Relaxed point defects in Be2Sn2AsP3 (C2)

Each is one defect in a periodic cell, named by the atoms that it adds and removes. Nearby atoms may have rearranged, and its site needn't be the most stable one. Unless it was free, the lattice is the bulk crystal's, which may come from another functional.

Ga in place of one Be atom (As6Be11GaP18Sn12, charge +1), loosely relaxed in r2SCAN:
48
Lattice="-3.7053 8.189 -4.8905 3.7053 8.189 4.8905 4.8292 0 -9.7912" pbc="T T T"
Ga 1.76 8.208 -12.807
P 2.475 4.139 -11.261
P 2.522 9.68 -11.152
As 4.824 6.549 -9.789
Sn 2.946 2.837 -9.155
Sn 2.961 13.686 -9.198
Sn 2.99 8.244 -9.117
P 1.043 6.862 -8.314
Be 5.468 5.462 -7.898
Be -0.655 8.192 -7.893
Be 5.467 10.915 -7.89
P 3.625 4.429 -7.339
P 3.628 9.882 -7.328
P 3.51 15.264 -7.31
Be 1.777 5.464 -6.791
Be 1.779 10.918 -6.79
P 0.086 4.121 -6.372
P 6.196 6.858 -6.373
P 0.077 9.59 -6.372
Sn 4.218 2.829 -5.495
Sn 4.284 8.265 -5.519
Sn 4.254 13.691 -5.489
As 2.405 1.086 -4.891
As 2.439 6.552 -4.906
As 2.399 11.995 -4.885
Sn 0.554 2.8 -4.27
Sn 0.62 8.283 -4.291
Sn 0.563 13.728 -4.279
P -1.25 6.793 -3.462
P 4.744 4.135 -3.414
P 4.756 9.594 -3.429
Be 3.052 5.478 -3.002
Be 3.052 10.913 -2.997
P 1.215 4.426 -2.46
P 1.214 15.336 -2.457
P 1.209 9.877 -2.447
Be -0.625 5.431 -1.866
Be 5.436 8.213 -1.884
Be -0.603 10.953 -1.905
P 3.759 6.871 -1.469
Sn 1.859 13.698 -0.667
Sn 1.892 2.84 -0.642
Sn 1.836 8.263 -0.625
As -0.038 1.18 -0.128
As 0.014 12.009 0.005
P 2.343 4.14 1.466
P 2.334 9.588 1.459
Be 3.06 8.159 2.943

Ga in place of one Be atom (As6Be11GaP18Sn12, charge +1), relaxed in HSE06:
48
Lattice="-3.7053 8.189 -4.8905 3.7053 8.189 4.8905 4.8292 0 -9.7912" pbc="T T T"
Ga 1.759 8.205 -12.798
P 2.477 4.138 -11.257
P 2.526 9.691 -11.13
As 4.828 6.549 -9.79
Sn 2.944 2.837 -9.154
Sn 2.958 13.683 -9.203
Sn 2.991 8.24 -9.111
P 1.042 6.861 -8.316
Be 5.468 5.462 -7.9
Be -0.656 8.193 -7.894
Be 5.467 10.916 -7.89
P 3.625 4.429 -7.339
P 3.629 9.88 -7.327
P 3.494 15.248 -7.304
Be 1.778 5.466 -6.789
Be 1.781 10.918 -6.791
P 0.088 4.12 -6.369
P 6.194 6.859 -6.373
P 0.077 9.591 -6.37
Sn 4.213 2.83 -5.493
Sn 4.284 8.264 -5.519
Sn 4.255 13.686 -5.486
As 2.402 1.09 -4.889
As 2.44 6.555 -4.906
As 2.398 11.996 -4.886
Sn 0.552 2.799 -4.27
Sn 0.622 8.285 -4.293
Sn 0.564 13.728 -4.28
P -1.237 6.782 -3.472
P 4.746 4.135 -3.417
P 4.754 9.593 -3.432
Be 3.052 5.477 -3.005
Be 3.052 10.915 -2.998
P 1.218 4.42 -2.462
P 1.212 15.335 -2.46
P 1.21 9.877 -2.447
Be -0.62 5.428 -1.864
Be 5.429 8.214 -1.88
Be -0.599 10.958 -1.902
P 3.754 6.868 -1.467
Sn 1.861 13.697 -0.673
Sn 1.895 2.841 -0.642
Sn 1.837 8.263 -0.628
As -0.042 1.194 -0.14
As 0.018 12.014 0.008
P 2.347 4.142 1.464
P 2.332 9.59 1.451
Be 3.058 8.162 2.939

Ga in place of one Be atom (As6Be11GaP18Sn12, atomic moments summing to 0.4 μB), loosely relaxed in HSE06:
48
Lattice="-3.7053 8.189 -4.8905 3.7053 8.189 4.8905 4.8292 0 -9.7912" pbc="T T T"
Ga 1.757 8.203 -12.798
P 2.481 4.133 -11.279
P 2.525 9.69 -11.153
As 4.818 6.546 -9.793
Sn 2.937 2.839 -9.155
Sn 2.945 13.681 -9.203
Sn 2.974 8.245 -9.112
P 1.034 6.863 -8.294
Be 5.466 5.467 -7.902
Be -0.657 8.192 -7.893
Be 5.465 10.91 -7.891
P 3.624 4.443 -7.343
P 3.628 9.887 -7.325
P 3.5 15.253 -7.304
Be 1.779 5.468 -6.788
Be 1.782 10.916 -6.789
P 0.093 4.12 -6.389
P 6.204 6.859 -6.391
P 0.086 9.585 -6.388
Sn 4.222 2.836 -5.498
Sn 4.302 8.267 -5.517
Sn 4.272 13.689 -5.483
As 2.402 1.083 -4.89
As 2.445 6.548 -4.904
As 2.397 11.993 -4.886
Sn 0.535 2.802 -4.271
Sn 0.612 8.284 -4.293
Sn 0.549 13.734 -4.277
P -1.246 6.78 -3.457
P 4.74 4.13 -3.399
P 4.754 9.593 -3.413
Be 3.05 5.472 -3
Be 3.053 10.912 -3
P 1.215 4.426 -2.459
P 1.215 15.352 -2.457
P 1.209 9.887 -2.447
Be -0.622 5.424 -1.869
Be 5.434 8.209 -1.881
Be -0.602 10.956 -1.903
P 3.758 6.869 -1.483
Sn 1.872 13.698 -0.674
Sn 1.916 2.843 -0.642
Sn 1.842 8.262 -0.628
As -0.033 1.186 -0.135
As 0.017 12.005 0.007
P 2.337 4.142 1.483
P 2.326 9.581 1.468
Be 3.061 8.163 2.942
